Relaxed structures from a DFT study of SiH(NMe2)3 adsorbed on hydroxylated hexagonal La2O3(0001), with 10.0 OH per nm²

They can include metastable forms and reference structures, such as a clean host or a free molecule. Learned potentials proposed many of the starting structures, and made any amorphous part.

A slab (C6H31La36N3O60Si), relaxed in r2SCAN+rVV10 with the first 45 atoms held:
137
Lattice="11.7859 0 0 -5.893 10.2069 0 0 0 33" pbc="T T F"
O 1.963 1.134 5
O 5.891 1.134 5
O 9.82 1.134 5
O -0.001 4.536 5
O 3.927 4.536 5
O 7.856 4.536 5
O -1.966 7.938 5
O 1.963 7.938 5
O 5.891 7.938 5
La -0.001 2.267 5.603
La 3.928 2.267 5.603
La 7.856 2.267 5.603
La -1.965 5.67 5.603
La 1.963 5.67 5.603
La 5.892 5.67 5.603
La -3.93 9.072 5.603
La -0.001 9.072 5.603
La 3.928 9.072 5.603
O 3.926 0 7.106
O 7.855 0 7.106
O 11.784 0 7.106
O 1.962 3.402 7.106
O 5.891 3.402 7.106
O 9.82 3.402 7.106
O -0.002 6.805 7.106
O 3.926 6.805 7.106
O 7.855 6.805 7.106
La 1.96 1.131 8.585
La 5.888 1.131 8.585
La 9.817 1.131 8.585
La -0.005 4.533 8.585
La 3.924 4.533 8.585
La 7.853 4.533 8.585
La -1.969 7.936 8.585
La 1.96 7.936 8.585
La 5.888 7.936 8.585
O -0.004 2.265 9.241
O 3.924 2.265 9.241
O 7.853 2.265 9.241
O -1.968 5.668 9.241
O 1.96 5.668 9.241
O 5.889 5.668 9.241
O -3.933 9.07 9.241
O -0.004 9.07 9.241
O 3.924 9.07 9.241
O 5.881 1.047 11.025
O 1.893 1.16 11.042
O 9.884 1.169 11.047
O 5.882 7.929 10.957
O 3.971 4.574 11.094
O 7.774 4.569 11.068
O -1.91 7.889 11.124
O 1.94 7.911 11.132
O 0.008 4.559 11.274
La 3.901 2.224 11.675
La 7.862 2.229 11.684
La -2.068 5.628 11.743
La 5.89 5.776 11.731
La -3.968 9.074 11.744
La 0.001 9.071 11.667
La -0.006 2.239 11.805
La 2.05 5.65 11.753
La 3.996 9.107 11.75
O 5.85 2.823 13.181
O 6.022 9.84 13.21
O 2.5 3.199 13.348
O 9.223 3.291 13.302
O -4.053 7.13 13.278
O 4.029 7.294 13.331
O 3.68 0.187 13.422
O 8.104 0.282 13.456
H 5.864 3.689 13.67
O 0.067 8.705 14.035
O 1.757 5.833 14.141
O -1.66 5.885 14.085
O 5.835 5.204 14.247
O -0.067 2.321 14.322
La 5.886 0.835 14.691
La 1.963 1.309 14.74
La 5.905 7.817 14.727
La 8.068 4.715 14.8
La 9.649 1.435 14.884
La 3.685 4.595 14.897
La -1.981 8.008 14.926
La 2.119 7.983 14.925
La -0.003 4.61 15.088
O 4.178 2.268 15.737
O 7.399 2.483 15.694
O 4.207 9.355 15.693
O -4.108 9.387 15.872
O 0.017 6.852 16.225
O -1.902 3.711 16.299
O 3.862 6.575 16.295
O -3.841 6.672 16.299
O 1.807 3.526 16.372
O -1.073 9.666 16.55
H 4.165 2.255 16.699
H 7.44 2.314 16.661
H -4.065 8.88 16.689
H 4.11 9.335 16.662
O 1.508 9.791 16.788
H 0.545 9.599 16.983
H -0.099 7.112 17.142
H 9.073 1.135 17.199
H 9.572 3.482 17.177
H 7.993 6.499 17.244
H 3.88 6.767 17.237
H -1.693 10.085 17.151
H 1.904 3.473 17.326
H 10.915 1.215 17.811
H 5.938 9.935 18.106
Si 8.193 0.281 18.177
H 1.33 7.729 18.225
C 11.046 0.386 18.51
H 5.599 2.89 18.475
N 7.42 1.849 18.598
H 7.954 3.906 18.6
H 5.468 1.119 18.677
N 3.904 9.88 18.711
H 9.285 2.75 18.89
C 6.032 2.005 18.972
C 8.225 2.946 19.076
H -0.178 8.016 19.121
C 0.92 8.142 19.149
H 4.921 8.124 19.275
N 1.319 9.514 19.325
H -0.359 0.799 19.456
C 4.135 8.797 19.652
H 3.233 8.215 19.809
H 1.28 7.499 19.97
H 5.889 2.147 20.055
H 8.118 3.097 20.163
H 4.481 9.164 20.63
C 1.237 9.905 20.71
H 7.521 0.708 20.851
H 0.2 9.894 21.083
H 1.816 9.235 21.369

A slab (C6H31La36N3O60Si), relaxed in r2SCAN+rVV10 with the first 45 atoms held:
137
Lattice="11.7859 0 0 -5.893 10.2069 0 0 0 33" pbc="T T F"
O 1.963 1.134 5
O 5.891 1.134 5
O 9.82 1.134 5
O -0.001 4.536 5
O 3.927 4.536 5
O 7.856 4.536 5
O -1.966 7.938 5
O 1.963 7.938 5
O 5.891 7.938 5
La -0.001 2.267 5.603
La 3.928 2.267 5.603
La 7.856 2.267 5.603
La -1.965 5.67 5.603
La 1.963 5.67 5.603
La 5.892 5.67 5.603
La -3.93 9.072 5.603
La -0.001 9.072 5.603
La 3.928 9.072 5.603
O 3.926 0 7.106
O 7.855 0 7.106
O 11.784 0 7.106
O 1.962 3.402 7.106
O 5.891 3.402 7.106
O 9.82 3.402 7.106
O -0.002 6.805 7.106
O 3.926 6.805 7.106
O 7.855 6.805 7.106
La 1.96 1.131 8.585
La 5.888 1.131 8.585
La 9.817 1.131 8.585
La -0.005 4.533 8.585
La 3.924 4.533 8.585
La 7.853 4.533 8.585
La -1.969 7.936 8.585
La 1.96 7.936 8.585
La 5.888 7.936 8.585
O -0.004 2.265 9.241
O 3.924 2.265 9.241
O 7.853 2.265 9.241
O -1.968 5.668 9.241
O 1.96 5.668 9.241
O 5.889 5.668 9.241
O -3.933 9.07 9.241
O -0.004 9.07 9.241
O 3.924 9.07 9.241
O 5.884 1.046 11.015
O 1.894 1.164 11.044
O 9.889 1.179 11.04
O 5.887 7.93 10.961
O 3.98 4.571 11.097
O 7.785 4.577 11.083
O -1.929 7.888 11.127
O 1.931 7.896 11.127
O -0.003 4.564 11.257
La 3.913 2.218 11.679
La 7.857 2.224 11.676
La 5.888 5.781 11.737
La -0.002 9.067 11.656
La 3.982 9.108 11.744
La -0.001 2.247 11.797
La -2.062 5.635 11.753
La 2.047 5.639 11.754
La -3.98 9.086 11.755
O 5.881 2.792 13.196
O 5.936 9.876 13.219
O 2.521 3.207 13.328
O 9.21 3.256 13.326
O -4.06 7.173 13.314
O 4.03 7.26 13.318
O 3.631 0.169 13.425
O 8.145 0.221 13.392
H 5.873 3.656 13.681
O 0.022 8.669 13.994
O 1.708 5.82 14.141
O -1.7 5.856 14.135
O -0.052 2.375 14.331
O 5.855 5.193 14.257
La 5.903 0.779 14.735
La 5.877 7.828 14.745
La 1.986 1.355 14.753
La 9.692 1.397 14.798
La 8.062 4.691 14.825
La 3.679 4.619 14.875
La -2.029 8.02 14.921
La 2.085 8.005 14.889
La -0.016 4.646 15.174
O 4.211 2.29 15.686
O 7.459 2.453 15.732
O -4.128 9.379 15.82
O 4.322 9.452 15.833
O 3.883 6.629 16.251
O 7.921 6.634 16.324
O 0.045 6.896 16.296
O -1.879 3.591 16.394
O 1.853 3.592 16.36
O 1.641 9.903 16.431
H 7.602 2.014 16.579
H 3.766 9.421 16.622
O -1.155 9.683 16.561
H 4.195 2.254 16.652
H -4.133 9.006 16.706
H 0.872 9.737 16.997
H -1.887 10.147 16.978
H -0.062 7.39 17.114
H 3.896 6.83 17.19
H 1.894 3.48 17.319
H 9.52 3.509 17.268
H 7.977 6.562 17.281
H 5.256 4.055 17.589
H 2.462 0.976 17.813
H 6.356 2.022 18.18
H 3.627 4.407 18.195
H 0.275 1.75 18.319
C 4.586 3.961 18.456
H -0.186 3.411 18.686
N 4.434 2.568 18.835
H -3.168 9.091 18.814
Si 2.962 1.697 19.019
C 5.716 1.922 19.063
C 0.349 2.537 19.073
H 5.583 0.858 19.252
N 1.743 2.869 19.329
H 5.033 4.551 19.269
H -1.773 8.748 19.838
C -2.762 9.228 19.817
H 6.244 2.372 19.916
H 1.45 4.863 19.938
H -0.163 2.193 19.983
N 3.213 0.428 20.139
C 1.883 3.927 20.312
H 2.935 4.106 20.537
H -3.41 8.696 20.526
H 1.372 3.675 21.252
C 3.742 0.688 21.46
H 4.751 0.27 21.586
H 3.803 1.763 21.643
H 3.102 0.25 22.237

A slab (C6H31La36N3O60Si), relaxed in r2SCAN+rVV10 with the first 45 atoms held:
137
Lattice="11.7859 0 0 -5.893 10.2069 0 0 0 33" pbc="T T F"
O 1.963 1.134 5
O 5.891 1.134 5
O 9.82 1.134 5
O -0.001 4.536 5
O 3.927 4.536 5
O 7.856 4.536 5
O -1.966 7.938 5
O 1.963 7.938 5
O 5.891 7.938 5
La -0.001 2.267 5.603
La 3.928 2.267 5.603
La 7.856 2.267 5.603
La -1.965 5.67 5.603
La 1.963 5.67 5.603
La 5.892 5.67 5.603
La -3.93 9.072 5.603
La -0.001 9.072 5.603
La 3.928 9.072 5.603
O 3.926 0 7.106
O 7.855 0 7.106
O 11.784 0 7.106
O 1.962 3.402 7.106
O 5.891 3.402 7.106
O 9.82 3.402 7.106
O -0.002 6.805 7.106
O 3.926 6.805 7.106
O 7.855 6.805 7.106
La 1.96 1.131 8.585
La 5.888 1.131 8.585
La 9.817 1.131 8.585
La -0.005 4.533 8.585
La 3.924 4.533 8.585
La 7.853 4.533 8.585
La -1.969 7.936 8.585
La 1.96 7.936 8.585
La 5.888 7.936 8.585
O -0.004 2.265 9.241
O 3.924 2.265 9.241
O 7.853 2.265 9.241
O -1.968 5.668 9.241
O 1.96 5.668 9.241
O 5.889 5.668 9.241
O -3.933 9.07 9.241
O -0.004 9.07 9.241
O 3.924 9.07 9.241
O 5.883 1.048 11.006
O 1.891 1.161 11.045
O 9.891 1.179 11.045
O 5.884 7.936 10.963
O 3.974 4.568 11.106
O 7.779 4.577 11.083
O -1.922 7.882 11.129
O 1.939 7.898 11.136
O 0.004 4.559 11.238
La 3.915 2.208 11.679
La 7.852 2.222 11.683
La -2.057 5.624 11.748
La 5.883 5.785 11.739
La -3.971 9.079 11.745
La -0.001 9.073 11.657
La 3.983 9.112 11.746
La -0.003 2.252 11.796
La 2.044 5.638 11.756
O 5.86 2.764 13.218
O 5.99 9.872 13.246
O 2.534 3.167 13.344
O 9.192 3.268 13.323
O -4.054 7.154 13.307
O 4.046 7.27 13.313
O 3.631 0.131 13.418
O 8.146 0.252 13.396
H 5.882 3.634 13.69
O 0.047 8.67 13.982
O -1.664 5.851 14.118
O 1.725 5.766 14.153
O -0.075 2.388 14.331
O 5.849 5.187 14.253
La 1.946 1.306 14.72
La 5.887 7.839 14.745
La 5.92 0.766 14.783
La 9.665 1.421 14.825
La 8.07 4.726 14.807
La 3.686 4.568 14.875
La -2.016 8.027 14.874
La 2.099 7.971 14.879
La -0.023 4.644 15.229
O 7.465 2.467 15.702
O 4.195 2.251 15.753
O 4.31 9.446 15.797
O -4.122 9.418 15.892
O 3.892 6.604 16.24
O -3.806 6.708 16.285
O 0.07 6.888 16.286
O 1.834 3.512 16.395
O -1.924 3.638 16.414
O 1.614 9.795 16.418
H 3.803 9.364 16.614
O -1.159 9.617 16.566
H 4.161 2.227 16.714
H 7.575 2.331 16.651
H -4.069 8.884 16.69
H 0.83 9.633 16.966
H -1.889 10.069 17
H 5.838 4.904 17.128
H -0.064 7.416 17.079
H 9.407 3.451 17.243
H -3.678 6.597 17.23
H 3.872 6.736 17.192
H 1.964 3.374 17.336
H 7.399 4.583 17.908
H 6.144 1.256 18.066
C 6.352 4.818 18.097
H 8.493 0.59 18.178
H 3.781 4.222 18.324
H 9.955 1.566 18.437
H 6.3 5.812 18.565
C 8.983 1.287 18.866
N 5.762 3.812 18.952
Si 6.438 2.243 19.131
N 8.158 2.477 19.052
C 4.372 4.094 19.246
H -2.05 3.805 19.495
H -0.522 9.912 19.594
H 9.184 0.77 19.817
H 3.933 3.285 19.83
H 4.273 5.026 19.818
C 8.8 3.441 19.936
H 8.148 4.298 20.108
N 5.741 1.543 20.529
C 5.337 0.153 20.589
H 9.047 2.999 20.913
H 4.311 0.06 20.969
H 0.094 9.773 21.253
H 5.995 3.261 21.697
C 5.698 2.217 21.809
H 4.684 2.199 22.232
H 6.367 1.746 22.543

A slab (C6H31La36N3O60Si), relaxed in r2SCAN+rVV10 with the first 45 atoms held:
137
Lattice="11.7859 0 0 -5.893 10.2069 0 0 0 33" pbc="T T F"
O 1.963 1.134 5
O 5.891 1.134 5
O 9.82 1.134 5
O -0.001 4.536 5
O 3.927 4.536 5
O 7.856 4.536 5
O -1.966 7.938 5
O 1.963 7.938 5
O 5.891 7.938 5
La -0.001 2.267 5.603
La 3.928 2.267 5.603
La 7.856 2.267 5.603
La -1.965 5.67 5.603
La 1.963 5.67 5.603
La 5.892 5.67 5.603
La -3.93 9.072 5.603
La -0.001 9.072 5.603
La 3.928 9.072 5.603
O 3.926 0 7.106
O 7.855 0 7.106
O 11.784 0 7.106
O 1.962 3.402 7.106
O 5.891 3.402 7.106
O 9.82 3.402 7.106
O -0.002 6.805 7.106
O 3.926 6.805 7.106
O 7.855 6.805 7.106
La 1.96 1.131 8.585
La 5.888 1.131 8.585
La 9.817 1.131 8.585
La -0.005 4.533 8.585
La 3.924 4.533 8.585
La 7.853 4.533 8.585
La -1.969 7.936 8.585
La 1.96 7.936 8.585
La 5.888 7.936 8.585
O -0.004 2.265 9.241
O 3.924 2.265 9.241
O 7.853 2.265 9.241
O -1.968 5.668 9.241
O 1.96 5.668 9.241
O 5.889 5.668 9.241
O -3.933 9.07 9.241
O -0.004 9.07 9.241
O 3.924 9.07 9.241
O 5.878 1.047 11.009
O 1.89 1.155 11.035
O 9.892 1.188 11.048
O 5.885 7.939 10.965
O 3.969 4.572 11.112
O 7.779 4.575 11.078
O -1.909 7.87 11.121
O 1.945 7.905 11.131
O -0.004 4.56 11.249
La 3.901 2.211 11.676
La 7.847 2.222 11.685
La 5.885 5.784 11.734
La -3.952 9.07 11.741
La 0 9.072 11.657
La 3.987 9.12 11.742
La 0.006 2.252 11.801
La -2.065 5.627 11.757
La 2.036 5.641 11.757
O 5.836 2.771 13.208
O 6.069 9.884 13.248
O 2.453 3.168 13.305
O -4.031 7.129 13.311
O 4.047 7.316 13.316
O 3.636 0.109 13.394
O 8.142 0.256 13.4
O 9.141 3.267 13.358
H 5.877 3.647 13.671
O 0.057 8.659 13.989
O -1.653 5.841 14.137
O 5.839 5.187 14.222
O 1.746 5.791 14.157
O -0.131 2.375 14.357
La 1.885 1.255 14.672
La 5.897 7.829 14.742
La 5.891 0.768 14.752
La 8.054 4.742 14.819
La 9.595 1.442 14.882
La 3.683 4.545 14.861
La -1.985 8.009 14.905
La 2.123 7.992 14.89
La 0.009 4.63 15.212
O 4.089 2.184 15.649
O 7.347 2.528 15.753
O 4.38 9.483 15.787
O -4.052 9.403 15.914
O 3.933 6.644 16.167
O 7.905 6.686 16.337
O 0.061 6.893 16.299
O -1.941 3.646 16.41
O 1.842 3.584 16.443
O 1.696 9.921 16.396
H 4.006 2.21 16.606
H 3.888 9.375 16.61
O -1.104 9.648 16.57
H 7.469 2.25 16.668
H -4.066 8.834 16.69
H -1.902 10.052 16.925
H 0.962 9.784 17.011
H 4.007 6.555 17.124
H -0.071 7.447 17.075
H 2.144 3.408 17.343
H 9.602 3.623 17.338
H 7.978 6.547 17.285
H 4.767 4.189 17.499
H 7.03 4.417 17.997
H 2.198 7.17 18.24
H 1.772 5.467 18.314
H 2.812 1.282 18.522
H 4.525 1.758 18.457
Si 4.37 4.431 18.918
C 2.245 6.276 18.873
C 3.612 1.815 19.056
C 7.156 4.426 19.081
H 4.333 7.937 19.081
N 3.625 5.951 19.205
N 3.246 3.196 19.326
H 7.812 3.587 19.356
H 7.68 5.354 19.36
N 5.871 4.311 19.73
H 1.653 6.481 19.776
C 4.341 7.08 19.77
H 1.222 2.918 19.853
H 3.812 1.265 19.985
H 5.379 6.812 19.969
C 2.157 3.308 20.276
H 1.997 4.348 20.553
H 3.883 7.41 20.711
H 2.368 2.738 21.191
C 5.941 4.258 21.174
H 6.557 3.414 21.509
H 4.94 4.131 21.596
H 6.372 5.174 21.603
